Relaxed surfaces of Sc5Te5Sb (Cm)

Miller indices refer to the conventional cell with roughly a = 21.4 Å, b = 4.1 Å, c = 6.8 Å, beta = 90.3°. A slab's termination, or an adsorbate's site, needn't be the most stable one. Unless it was free, the lattice is the bulk crystal's, which may come from another functional.

A (010) slab with Sc6Te10 beyond the crystal's formula (Sb4Sc26Te30), relaxed in r2SCAN:
60
Lattice="6.8145 0 0 -0.2858 21.6455 0 0 0 29.4735" pbc="T T F"
Te 5.016 18.827 7.535
Te 1.616 20.367 9.363
Te 4.869 8.488 9.599
Te 1.647 13.078 9.57
Te 4.982 15.619 9.589
Sc 3.36 18.131 9.62
Sc -0.239 18.215 9.683
Sc 3.303 10.826 10.056
Te 1.641 2.41 11.437
Te 5.018 4.938 11.467
Sc -0.109 14.389 11.495
Sc 3.247 14.395 11.566
Sb 1.528 16.792 11.577
Sc 2.8 21.618 11.633
Sc 6.56 7.357 11.743
Te 4.885 19.372 11.703
Sc 3.374 7.358 11.784
Te 1.528 9.637 11.779
Te 5.008 12.033 11.865
Sc 3.299 3.606 13.449
Sc 6.758 3.587 13.419
Te 5.001 1.222 13.488
Sb 1.58 6.014 13.626
Sc -0.208 17.97 13.679
Sc 3.147 17.997 13.704
Te 1.389 20.397 13.711
Te 5.018 8.524 13.832
Te 1.5 13.28 13.805
Te 4.925 15.576 13.772
Sc 3.223 10.927 13.881
Sc 3.365 0.104 15.593
Te 4.876 19.346 15.641
Te 1.642 2.457 15.668
Te 5.067 4.753 15.702
Sc -0.066 7.147 15.795
Sc 3.29 7.174 15.77
Te 1.532 9.574 15.763
Sb 1.437 16.837 15.847
Te 4.858 12.045 15.986
Sc 3.156 14.428 16.025
Sc 6.615 14.41 16.054
Te 5.151 1.211 17.608
Sc 3.231 18.18 17.69
Sc 6.417 18.179 17.73
Te 1.385 20.46 17.694
Te 5.028 8.549 17.77
Sc 2.943 10.795 17.84
Sc 3.389 3.573 17.907
Sb 1.671 5.969 17.896
Sc 0.034 3.567 17.978
Te 1.498 13.232 18.036
Te 4.876 15.761 18.006
Sc 3.446 0.004 19.417
Sc -0.096 7.392 19.79
Te 1.789 2.255 19.903
Te 5.125 4.796 19.884
Sc 3.503 7.308 19.854
Te 4.726 19.311 19.875
Te 1.759 9.544 20.11
Te 5.159 8.004 21.939

A (010) slab with Sc8Te12 beyond the crystal's formula (Sb4Sc28Te32), relaxed in r2SCAN:
64
Lattice="6.8145 0 0 -0.2858 21.6455 0 0 0 29.4735" pbc="T T F"
Te 4.942 18.663 7.303
Sc 3.649 21.012 7.853
Te 4.985 1.297 9.308
Te 1.467 20.271 9.313
Te 4.94 15.532 9.51
Te 1.617 13.055 9.576
Sc 3.297 17.932 9.643
Te 4.853 8.515 9.668
Sc 6.499 17.986 9.668
Sc 3.278 10.829 10.121
Sc 3.319 0.282 11.38
Te 1.615 2.561 11.478
Te 5.003 5.02 11.529
Sc -0.138 14.362 11.51
Sc 3.214 14.377 11.586
Sb 1.492 16.763 11.563
Te 4.875 19.341 11.574
Sc 6.554 7.414 11.842
Sc 3.367 7.424 11.885
Te 1.507 9.685 11.878
Te 4.976 12.038 11.922
Te 5.026 1.314 13.497
Sc 3.291 3.687 13.499
Sc 6.749 3.679 13.469
Te 1.471 20.483 13.464
Sc -0.199 18.074 13.592
Sc 3.144 18.069 13.61
Sb 1.575 6.091 13.716
Te 4.921 15.639 13.721
Te 1.477 13.305 13.813
Te 5.018 8.593 13.926
Sc 3.186 10.955 13.987
Sc 3.329 0.132 15.486
Te 4.875 19.415 15.547
Te 1.62 2.482 15.661
Te 5.064 4.817 15.753
Sb 1.432 16.913 15.757
Sc 3.287 7.246 15.863
Sc -0.056 7.251 15.881
Te 1.614 9.66 16.01
Te 4.883 12.137 15.976
Sc 3.148 14.51 15.975
Sc 6.606 14.502 16.005
Te 5.119 1.215 17.552
Sc 3.224 18.246 17.588
Sc 6.411 18.237 17.632
Te 1.364 20.508 17.596
Sc 3.356 3.554 17.888
Sb 1.635 5.94 17.911
Te 5.018 8.518 17.9
Te 4.86 15.843 17.944
Sc 0.005 3.539 17.963
Te 1.472 13.383 17.995
Sc 3.176 11.105 18.094
Sc 3.42 0.006 19.352
Sc 3.44 7.109 19.83
Sc 6.642 7.163 19.806
Te 4.71 19.338 19.805
Te 1.76 2.233 19.898
Te 5.083 4.709 19.964
Te 1.61 9.448 20.16
Te 4.842 12.12 20.166
Sc 3.792 10.189 21.621
Te 5.085 7.84 22.171

A (010) slab with Sc2Te4 beyond the crystal's formula (Sb5Sc27Te29), relaxed in r2SCAN:
61
Lattice="6.8145 0 0 -0.2858 21.6455 0 0 0 27.3916" pbc="T T F"
Te 1.803 2.306 7.45
Te 4.733 19.271 7.5
Sc 3.135 21.629 7.91
Te 4.93 15.695 9.446
Sb 1.601 5.926 9.489
Te 4.889 8.53 9.495
Te 1.635 13.101 9.474
Te 5.125 1.252 9.648
Sc 0.11 3.53 9.552
Sc 3.224 3.533 9.619
Sc 6.454 18.124 9.648
Sc 3.272 18.14 9.693
Te 1.397 20.412 9.653
Sc 3.27 10.806 9.943
Sc 6.696 7.238 11.42
Sc -0.107 14.39 11.415
Te 5.034 4.817 11.54
Sc 3.239 7.241 11.507
Sc 3.234 14.403 11.485
Sb 1.49 16.808 11.549
Sc 3.403 0.017 11.716
Te 1.604 2.33 11.693
Te 1.51 9.634 11.714
Te 5.01 12.037 11.705
Te 4.921 19.321 11.727
Te 5.053 1.283 13.696
Sc 3.292 3.662 13.696
Sc 6.742 3.677 13.696
Sb 1.55 6.08 13.696
Te 4.981 8.356 13.696
Sc 3.276 10.812 13.696
Te 1.551 13.266 13.696
Te 4.963 15.573 13.696
Sc -0.164 17.97 13.696
Sc 3.17 17.99 13.696
Te 1.469 20.397 13.696
Sc 3.403 0.017 15.676
Te 1.604 2.33 15.698
Te 1.51 9.634 15.677
Te 5.01 12.037 15.686
Te 4.921 19.321 15.665
Sb 1.49 16.808 15.842
Te 5.034 4.817 15.851
Sc 3.239 7.241 15.885
Sc 3.234 14.403 15.907
Sc 6.696 7.238 15.972
Sc -0.107 14.39 15.976
Sc 3.27 10.806 17.449
Te 5.125 1.252 17.743
Sc 3.272 18.14 17.698
Sc 6.454 18.124 17.744
Te 1.397 20.412 17.738
Sc 0.11 3.53 17.839
Sc 3.224 3.533 17.772
Sb 1.601 5.926 17.903
Te 4.889 8.53 17.896
Te 1.635 13.101 17.918
Te 4.93 15.695 17.946
Sc 3.135 21.629 19.482
Te 1.803 2.306 19.942
Te 4.733 19.271 19.892

A (010) slab with Sc4Te6 beyond the crystal's formula (Sb4Sc24Te26), relaxed in r2SCAN:
54
Lattice="6.8145 0 0 -0.2858 21.6455 0 0 0 25.3096" pbc="T T F"
Te 5.139 4.404 7.152
Te 1.82 2.117 7.38
Te 4.753 19.193 7.587
Sc 6.224 6.72 8.001
Sc 3.184 21.537 7.953
Sc 0.079 3.474 9.279
Sc 3.404 3.524 9.33
Sb 1.681 5.989 9.319
Te 4.944 8.736 9.373
Te 1.593 13.276 9.501
Te 4.916 15.742 9.54
Te 5.17 1.168 9.704
Te 1.383 20.416 9.701
Sc 6.44 18.149 9.806
Sc 3.256 18.159 9.82
Sc 3.219 11.058 9.921
Sc -0.06 7.227 11.433
Sc 3.293 7.241 11.426
Te 5.085 4.809 11.484
Sc -0.133 14.515 11.533
Te 1.681 2.478 11.584
Te 1.557 9.655 11.583
Sc 3.22 14.506 11.583
Sc 3.371 0.085 11.692
Te 5.013 12.137 11.694
Sb 1.479 16.897 11.728
Te 4.877 19.341 11.865
Te 5.02 8.519 13.444
Te 5.155 1.315 13.616
Sb 1.622 6.074 13.582
Sc 3.228 10.907 13.618
Sc 3.363 3.683 13.727
Te 1.539 13.301 13.726
Te 1.415 20.478 13.726
Sc 0.01 3.692 13.777
Te 4.942 15.632 13.825
Sc -0.203 18.05 13.876
Sc 3.15 18.064 13.884
Sc 3.362 0.236 15.389
Sc 3.398 7.336 15.489
Sc 6.583 7.326 15.504
Te 1.526 9.594 15.608
Te 5.027 11.99 15.606
Te 1.736 2.453 15.809
Te 5.059 4.92 15.769
Te 4.802 19.559 15.937
Sc -0.064 14.296 16.03
Sc 3.261 14.347 15.98
Sb 1.538 16.811 15.991
Sc 6.082 17.543 17.308
Sc 3.327 10.714 17.357
Te 4.896 8.37 17.722
Te 1.677 12.94 17.93
Te 4.996 15.227 18.158

A (010) slab with Sc2Te6 beyond the crystal's formula (Sb5Sc27Te31), relaxed in r2SCAN:
63
Lattice="6.8145 0 0 -0.2858 21.6455 0 0 0 27.3916" pbc="T T F"
Te 1.771 2.171 7.383
Te 5.105 4.734 7.427
Te 4.747 19.227 7.518
Sc 3.177 21.639 7.892
Sc -0.01 3.618 9.207
Sc 3.387 3.665 9.264
Te 4.889 8.528 9.508
Te 1.632 13.102 9.482
Te 4.932 15.689 9.46
Sb 1.619 5.961 9.552
Te 1.41 20.403 9.631
Te 5.118 1.209 9.713
Sc 3.264 18.129 9.698
Sc 6.449 18.138 9.665
Sc 3.268 10.783 9.931
Sc 6.698 7.221 11.414
Sc -0.113 14.374 11.418
Sc 3.253 7.237 11.526
Sc 3.229 14.396 11.486
Te 1.627 2.437 11.606
Te 5.031 4.8 11.576
Sb 1.478 16.802 11.557
Sc 3.338 0.102 11.703
Te 1.51 9.635 11.72
Te 5.001 12.032 11.702
Te 4.891 19.329 11.729
Te 5.035 1.278 13.696
Sc 6.76 3.641 13.696
Sc 3.282 3.65 13.696
Sb 1.543 6.071 13.696
Te 4.99 8.354 13.696
Sc 3.274 10.796 13.696
Te 1.549 13.26 13.696
Te 4.957 15.576 13.696
Sc -0.181 17.99 13.696
Sc 3.157 17.994 13.696
Te 1.458 20.402 13.696
Sc 3.338 0.102 15.689
Te 1.51 9.635 15.672
Te 5.001 12.032 15.689
Te 4.891 19.329 15.662
Te 1.627 2.437 15.785
Te 5.031 4.8 15.815
Sb 1.478 16.802 15.834
Sc 3.253 7.237 15.866
Sc 3.229 14.396 15.906
Sc 6.698 7.221 15.978
Sc -0.113 14.374 15.973
Sc 3.268 10.783 17.461
Te 5.118 1.209 17.679
Sc 3.264 18.129 17.693
Sc 6.449 18.138 17.727
Sb 1.619 5.961 17.839
Te 1.41 20.403 17.76
Te 4.889 8.528 17.884
Te 1.632 13.102 17.909
Te 4.932 15.689 17.931
Sc 3.387 3.665 18.128
Sc -0.01 3.618 18.184
Sc 3.177 21.639 19.499
Te 4.747 19.227 19.874
Te 1.771 2.171 20.008
Te 5.105 4.734 19.964

A (010) slab with Sc4Te8 beyond the crystal's formula (Sb4Sc24Te28), relaxed in r2SCAN:
56
Lattice="6.8145 0 0 -0.2858 21.6455 0 0 0 29.4735" pbc="T T F"
Te 4.979 18.944 7.631
Te 5.097 8.036 9.517
Te 1.599 20.434 9.48
Te 4.931 15.703 9.703
Sc 3.343 18.213 9.721
Sc 6.553 18.296 9.747
Te 1.7 9.521 11.393
Te 1.627 2.333 11.482
Te 5.063 4.794 11.507
Te 4.849 12.2 11.509
Sc 3.457 7.309 11.605
Sc 6.685 7.361 11.622
Sb 1.486 16.827 11.641
Sc 3.287 14.546 11.792
Sc 6.486 14.528 11.792
Te 4.896 19.419 11.823
Sc 2.816 21.584 11.807
Sc 3.301 3.548 13.435
Sc 6.752 3.513 13.428
Sc 3.223 10.877 13.449
Sb 1.618 5.959 13.565
Te 4.955 1.187 13.713
Te 5.048 8.528 13.671
Te 1.472 13.228 13.712
Sc -0.18 18.04 13.792
Sc 3.138 18.06 13.808
Te 4.897 15.677 13.905
Te 1.423 20.431 13.926
Te 1.566 9.608 15.547
Te 5.04 4.854 15.568
Sc -0.037 7.217 15.681
Sc 3.28 7.237 15.665
Te 1.615 2.405 15.761
Te 4.812 12.009 15.76
Te 4.906 19.351 15.803
Sb 1.475 16.781 15.909
Sc 3.365 0.054 16.024
Sc 6.609 14.336 16.045
Sc 3.158 14.371 16.038
Sc 3.43 3.723 17.682
Sc 6.629 3.705 17.681
Te 5.039 8.597 17.65
Sc 2.959 10.761 17.667
Sb 1.629 6.005 17.832
Sc 3.314 18.132 17.869
Sc 6.542 18.184 17.851
Te 4.992 1.377 17.964
Te 1.484 13.156 17.991
Te 4.92 15.617 17.966
Te 1.558 20.344 18.08
Sc 6.695 7.473 19.726
Te 5.074 4.881 19.771
Sc 3.486 7.391 19.753
Te 1.742 9.611 19.994
Te 4.954 18.859 19.956
Te 5.122 8.121 21.843

A (010) slab with Sc2Te4 beyond the crystal's formula (Sb5Sc27Te29), relaxed in r2SCAN:
61
Lattice="6.8145 0 0 -0.2858 21.6455 0 0 0 27.3916" pbc="T T F"
Te 2.233 9.648 7.155
Te 4.809 4.812 7.439
Sc 3.352 7.25 7.872
Te 1.702 20.097 9.133
Te 4.871 1.357 9.406
Te 1.621 13.238 9.445
Te 5.051 15.772 9.406
Sc 3.261 3.724 9.592
Sc 6.472 3.755 9.556
Sb 1.46 6.012 9.555
Sc 3.06 10.717 9.57
Te 5.032 8.522 9.678
Sc -0.071 18.045 9.948
Sc 3.333 17.981 9.958
Sc 3.319 0.066 11.404
Sc -0.095 14.316 11.435
Te 1.453 2.323 11.497
Te 4.952 11.993 11.543
Sc 3.282 14.337 11.469
Sc 3.195 7.274 11.631
Te 4.908 4.841 11.705
Sc 6.682 7.24 11.661
Te 1.516 9.649 11.703
Te 5.021 19.442 11.687
Sb 1.592 16.715 11.755
Te 4.864 1.184 13.696
Sc 3.143 3.499 13.696
Sc 6.642 3.509 13.696
Sb 1.526 5.946 13.696
Te 4.941 8.448 13.696
Sc 3.28 10.898 13.696
Te 1.566 13.238 13.696
Te 5.026 15.592 13.696
Sc -0.106 18.091 13.696
Sc 3.298 18.094 13.696
Te 1.587 20.451 13.696
Sb 1.592 16.715 15.636
Te 4.908 4.841 15.687
Sc 6.682 7.24 15.731
Te 1.516 9.649 15.688
Te 5.021 19.442 15.704
Sc 3.195 7.274 15.761
Te 4.952 11.993 15.849
Te 1.453 2.323 15.895
Sc 3.282 14.337 15.923
Sc 3.319 0.066 15.987
Sc -0.095 14.316 15.956
Sc -0.071 18.045 17.444
Sc 3.333 17.981 17.434
Te 5.032 8.522 17.714
Sc 3.261 3.724 17.799
Sc 6.472 3.755 17.836
Sb 1.46 6.012 17.836
Sc 3.06 10.717 17.822
Te 1.621 13.238 17.947
Te 4.871 1.357 17.986
Te 5.051 15.772 17.986
Te 1.702 20.097 18.258
Sc 3.352 7.25 19.52
Te 4.809 4.812 19.953
Te 2.233 9.648 20.236
